Relaxed structures: P-3m1 BaMg2As2(0001) on I4/mmm Pr2O2Te(101)

8 cells of BaMg2As2(0001) on 5 of Pr2O2Te(101), with [11-20] along [1-3-1]; the film is strained by +2.4% and −2.1% in the plane and +0.1% along its normal. The learned potential PET-MAD placed the film on the substrate, for up to three pairs of terminations. DFT then relaxed up to 6 Å on each side of the interface, with the rest of the substrate held and the rest of the film rigid, and the same atoms of each slab alone.

The interface (48 As, 24 Ba, 48 Mg, 50 O, 50 Pr and 25 Te atoms), relaxed in r2SCAN+rVV10:
245
Lattice="-6.1176 -6.7977 0 14.2744 -6.7977 0 0 0 56" pbc="T T F"
Pr 8.157 -13.185 7.547
Pr -2.039 -6.388 7.547
Pr 2.039 -6.388 7.547
Pr 6.118 -6.388 7.547
Pr 10.196 -6.388 7.547
O 6.118 -12.178 7.684
O -4.078 -5.381 7.684
O 0 -5.381 7.684
O 4.078 -5.381 7.684
O 8.157 -5.381 7.684
Te 0.001 -8.828 8.615
Te 4.079 -8.828 8.615
Te 8.157 -8.828 8.615
Te 12.236 -8.828 8.615
Te 2.04 -2.03 8.615
O 8.157 -12.475 9.657
O -2.039 -5.677 9.657
O 2.04 -5.677 9.657
O 6.118 -5.677 9.657
O 10.197 -5.677 9.657
Pr 6.118 -11.298 9.919
Pr 10.196 -11.298 9.919
Pr 0 -4.501 9.919
Pr 4.079 -4.501 9.919
Pr 8.157 -4.5 9.919
Pr -2.039 -7.415 11.296
Pr 2.039 -7.415 11.296
Pr 6.117 -7.415 11.296
Pr 10.196 -7.415 11.296
Pr 0 -0.618 11.296
O -4.078 -6.227 11.601
O 0 -6.227 11.601
O 4.079 -6.227 11.601
O 8.157 -6.227 11.601
O 12.235 -6.227 11.601
Te 4.078 -9.925 12.596
Te 8.157 -9.925 12.596
Te -2.039 -3.127 12.596
Te 2.039 -3.127 12.596
Te 6.118 -3.127 12.596
O -2.039 -6.832 13.569
O 2.039 -6.832 13.569
O 6.118 -6.832 13.569
O 10.196 -6.832 13.569
O 0 -0.034 13.569
Pr 6.118 -12.503 13.923
Pr -4.078 -5.705 13.923
Pr 0 -5.705 13.923
Pr 4.078 -5.705 13.923
Pr 8.157 -5.705 13.923
Pr -2.039 -8.571 15.16
Pr 2.039 -8.571 15.16
Pr 6.118 -8.571 15.16
Pr 10.196 -8.571 15.16
Pr 0 -1.773 15.16
O -4.078 -7.444 15.514
O 0 -7.444 15.514
O 4.078 -7.444 15.514
O 8.157 -7.444 15.514
O 12.235 -7.444 15.514
Te 4.078 -11.148 16.487
Te 8.157 -11.148 16.487
Te -2.039 -4.351 16.487
Te 2.039 -4.351 16.487
Te 6.118 -4.351 16.487
O -2.039 -8.055 17.46
O 2.039 -8.055 17.46
O 6.118 -8.055 17.46
O 10.196 -8.055 17.46
O 0 -1.258 17.46
Pr -4.078 -6.929 17.814
Pr 0 -6.928 17.814
Pr 4.078 -6.929 17.814
Pr 8.157 -6.928 17.814
Pr 12.235 -6.928 17.814
Pr 2.039 -9.794 19.05
Pr 6.118 -9.794 19.05
Pr 10.196 -9.794 19.05
Pr 0 -2.996 19.05
Pr 4.078 -2.996 19.05
O 0 -8.667 19.405
O 4.078 -8.667 19.405
O 8.157 -8.667 19.405
O 12.235 -8.667 19.405
O 2.039 -1.87 19.405
Te 8.157 -12.372 20.378
Te -2.039 -5.574 20.378
Te 2.039 -5.574 20.378
Te 6.118 -5.574 20.378
Te 10.196 -5.574 20.378
O -0.02 -2.471 21.343
O 2.04 -9.295 21.373
O 6.107 -9.271 21.391
O 10.174 -9.268 21.359
O 4.091 -2.51 21.361
Pr 2.046 -1.343 21.632
Pr 12.223 -8.153 21.707
Pr 0.005 -8.113 21.671
Pr 4.057 -8.1 21.714
Pr 8.139 -8.133 21.726
Pr 10.172 -11.022 22.932
Pr -0.003 -4.303 22.876
Pr 6.065 -10.944 23.045
Pr 4.123 -4.082 23.138
Pr 8.145 -4.127 23.087
O 2.008 -3.116 23.187
O -2.049 -3.124 23.251
O 8.146 -9.874 23.362
O 4.068 -9.796 23.399
O 6.128 -2.95 23.39
Te -2.233 -6.698 24.019
Te 1.997 -6.664 24.084
Te 5.981 -6.622 24.31
Te 10.111 -6.827 24.396
Te 14.027 -6.806 24.501
O 10.259 -10.673 25.331
O 0.114 -3.867 25.263
Pr 1.874 -2.238 25.267
O 6.123 -10.379 25.364
O 2.007 -10.22 25.367
Pr 0.119 -8.796 25.53
O 4.032 -2.913 25.521
Pr -1.96 -2.838 25.552
Pr 8.227 -9.446 25.693
Pr 4.068 -9.115 25.701
Mg -3.824 -5.425 26.55
Mg 6.108 -11.823 26.667
Mg 0.744 -5.179 26.736
Mg 7.891 -4.689 26.835
Mg 5.104 -5.94 27.151
Mg 9.82 -6.853 27.41
Mg 3.929 -2.214 27.516
Mg -0.265 -0.697 27.662
As 2.794 -6.924 27.847
As -1.56 -6.271 27.799
As 7.312 -7.465 27.915
As 8.351 -11.805 28.101
As 4.062 -11.155 28.108
As 11.635 -8.451 28.218
As 5.915 -3.635 28.218
As 1.448 -2.64 28.209
Ba 4.767 -8.572 30.039
Ba 0.474 -7.778 30.041
Ba 9.07 -9.389 30.167
Ba -3.886 -6.865 30.234
Ba 3.388 -4.468 30.225
Ba -0.936 -3.609 30.178
Ba 12.117 -5.97 30.334
Ba 7.798 -5.193 30.332
As 6.614 -10.306 32.318
As 2.28 -9.457 32.318
As -2.053 -8.607 32.318
As 9.673 -6.907 32.318
As 5.339 -6.058 32.318
As 1.006 -5.208 32.318
As -3.327 -4.358 32.318
As -0.269 -0.96 32.318
Mg 8.497 -12.02 33.117
Mg 4.164 -11.171 33.117
Mg 11.556 -8.622 33.117
Mg 7.222 -7.772 33.117
Mg 2.889 -6.922 33.117
Mg -1.444 -6.073 33.117
Mg 5.948 -3.523 33.117
Mg 1.615 -2.674 33.117
Mg 6.602 -10.294 35.014
Mg 2.268 -9.444 35.014
Mg -2.065 -8.595 35.014
Mg 9.66 -6.895 35.014
Mg 5.327 -6.045 35.014
Mg 0.994 -5.196 35.014
Mg -3.339 -4.346 35.014
Mg -0.281 -0.947 35.014
As 8.485 -12.008 35.813
As 4.152 -11.159 35.813
As 11.544 -8.609 35.813
As 7.21 -7.76 35.813
As 2.877 -6.91 35.813
As -1.456 -6.06 35.813
As 5.936 -3.511 35.813
As 1.603 -2.661 35.813
Ba 9.079 -9.458 37.933
Ba 4.745 -8.608 37.933
Ba 0.412 -7.759 37.933
Ba -3.921 -6.909 37.933
Ba 12.137 -6.059 37.933
Ba 7.804 -5.21 37.933
Ba 3.471 -4.36 37.933
Ba -0.862 -3.51 37.933
As 6.614 -10.306 40.054
As 2.28 -9.457 40.054
As -2.053 -8.607 40.054
As 9.673 -6.907 40.054
As 5.339 -6.058 40.054
As 1.006 -5.208 40.054
As -3.327 -4.358 40.054
As -0.269 -0.96 40.054
Mg 8.497 -12.02 40.853
Mg 4.164 -11.171 40.853
Mg 11.556 -8.622 40.853
Mg 7.222 -7.772 40.853
Mg 2.889 -6.922 40.853
Mg -1.444 -6.073 40.853
Mg 5.948 -3.523 40.853
Mg 1.615 -2.674 40.853
Mg 6.602 -10.294 42.749
Mg 2.268 -9.444 42.749
Mg -2.065 -8.595 42.749
Mg 9.66 -6.895 42.749
Mg 5.327 -6.045 42.749
Mg 0.994 -5.196 42.749
Mg -3.339 -4.346 42.749
Mg -0.281 -0.947 42.749
As 8.485 -12.008 43.548
As 4.152 -11.159 43.548
As 11.544 -8.609 43.548
As 7.21 -7.76 43.548
As 2.877 -6.91 43.548
As -1.456 -6.06 43.548
As 5.936 -3.511 43.548
As 1.603 -2.661 43.548
Ba 9.091 -9.464 45.655
Ba 4.758 -8.615 45.655
Ba 0.425 -7.765 45.655
Ba -3.908 -6.915 45.655
Ba 12.15 -6.066 45.655
Ba 7.817 -5.216 45.655
Ba 3.484 -4.366 45.655
Ba -0.85 -3.516 45.655
As 6.622 -10.318 47.854
As 2.289 -9.468 47.854
As -2.044 -8.619 47.854
As 9.681 -6.919 47.854
As 5.348 -6.069 47.854
As 1.014 -5.22 47.854
As -3.319 -4.37 47.854
As -0.26 -0.971 47.854
Mg 8.506 -12.033 48.428
Mg 4.173 -11.183 48.428
Mg 11.565 -8.634 48.428
Mg 7.232 -7.785 48.428
Mg 2.898 -6.935 48.428
Mg -1.435 -6.085 48.428
Mg 5.957 -3.536 48.428
Mg 1.624 -2.686 48.428

The strained slab of P-3m1 BaMg2As2(0001) alone (48 As, 24 Ba and 48 Mg atoms), relaxed in r2SCAN+rVV10:
120
Lattice="-6.1176 -6.7977 0 14.2744 -6.7977 0 0 0 34.56" pbc="T T F"
Mg 6.572 -10.256 6.787
Mg 2.238 -9.406 6.786
Mg -2.096 -8.556 6.786
Mg 9.63 -6.858 6.786
Mg 5.296 -6.007 6.785
Mg 0.963 -5.157 6.786
Mg -3.37 -4.308 6.786
Mg -0.311 -0.909 6.786
As 8.457 -11.974 7.366
As 4.123 -11.125 7.367
As 11.516 -8.576 7.366
As 7.183 -7.725 7.366
As 2.849 -6.876 7.366
As -1.485 -6.026 7.366
As 5.908 -3.478 7.365
As 1.575 -2.627 7.367
Ba 9.054 -9.422 9.56
Ba 4.721 -8.571 9.56
Ba 0.387 -7.723 9.559
Ba -3.946 -6.873 9.56
Ba 12.113 -6.023 9.561
Ba 7.78 -5.173 9.559
Ba 3.446 -4.323 9.561
Ba -0.887 -3.474 9.56
As 6.606 -10.283 11.665
As 2.273 -9.433 11.665
As -2.06 -8.584 11.665
As 9.665 -6.884 11.665
As 5.332 -6.035 11.665
As 0.999 -5.185 11.665
As -3.335 -4.335 11.665
As -0.276 -0.936 11.665
Mg 8.49 -11.997 12.464
Mg 4.156 -11.148 12.464
Mg 11.548 -8.598 12.464
Mg 7.215 -7.749 12.464
Mg 2.882 -6.899 12.464
Mg -1.451 -6.049 12.464
Mg 5.941 -3.5 12.464
Mg 1.607 -2.65 12.464
Mg 6.594 -10.271 14.361
Mg 2.261 -9.421 14.361
Mg -2.072 -8.571 14.361
Mg 9.653 -6.872 14.361
Mg 5.32 -6.022 14.361
Mg 0.986 -5.173 14.361
Mg -3.347 -4.323 14.361
Mg -0.288 -0.924 14.361
As 8.477 -11.985 15.159
As 4.144 -11.135 15.159
As 11.536 -8.586 15.159
As 7.203 -7.737 15.159
As 2.87 -6.887 15.159
As -1.464 -6.037 15.159
As 5.928 -3.488 15.159
As 1.595 -2.638 15.159
Ba 9.071 -9.435 17.28
Ba 4.738 -8.585 17.28
Ba 0.405 -7.736 17.28
Ba -3.929 -6.886 17.28
Ba 12.13 -6.036 17.28
Ba 7.797 -5.186 17.28
Ba 3.464 -4.337 17.28
Ba -0.87 -3.487 17.28
As 6.606 -10.283 19.401
As 2.273 -9.433 19.401
As -2.06 -8.584 19.401
As 9.665 -6.884 19.401
As 5.332 -6.035 19.401
As 0.999 -5.185 19.401
As -3.335 -4.335 19.401
As -0.276 -0.936 19.401
Mg 8.49 -11.997 20.2
Mg 4.156 -11.148 20.2
Mg 11.548 -8.598 20.2
Mg 7.215 -7.749 20.2
Mg 2.882 -6.899 20.2
Mg -1.451 -6.049 20.2
Mg 5.941 -3.5 20.2
Mg 1.607 -2.65 20.2
Mg 6.594 -10.271 22.096
Mg 2.261 -9.421 22.096
Mg -2.072 -8.571 22.096
Mg 9.653 -6.872 22.096
Mg 5.32 -6.022 22.096
Mg 0.986 -5.173 22.096
Mg -3.347 -4.323 22.096
Mg -0.288 -0.924 22.096
As 8.477 -11.985 22.895
As 4.144 -11.135 22.895
As 11.536 -8.586 22.895
As 7.203 -7.737 22.895
As 2.87 -6.887 22.895
As -1.464 -6.037 22.895
As 5.928 -3.488 22.895
As 1.595 -2.638 22.895
Ba 9.084 -9.441 25.002
Ba 4.751 -8.591 25.002
Ba 0.418 -7.742 25.002
Ba -3.916 -6.892 25.002
Ba 12.143 -6.042 25.002
Ba 7.809 -5.193 25.002
Ba 3.476 -4.343 25.002
Ba -0.857 -3.493 25.002
As 6.615 -10.295 27.201
As 2.281 -9.445 27.201
As -2.052 -8.596 27.201
As 9.674 -6.896 27.201
As 5.34 -6.046 27.201
As 1.007 -5.197 27.201
As -3.326 -4.347 27.201
As -0.268 -0.948 27.201
Mg 8.499 -12.01 27.775
Mg 4.166 -11.16 27.775
Mg 11.558 -8.611 27.775
Mg 7.224 -7.761 27.775
Mg 2.891 -6.912 27.775
Mg -1.442 -6.062 27.775
Mg 5.95 -3.513 27.775
Mg 1.617 -2.663 27.775
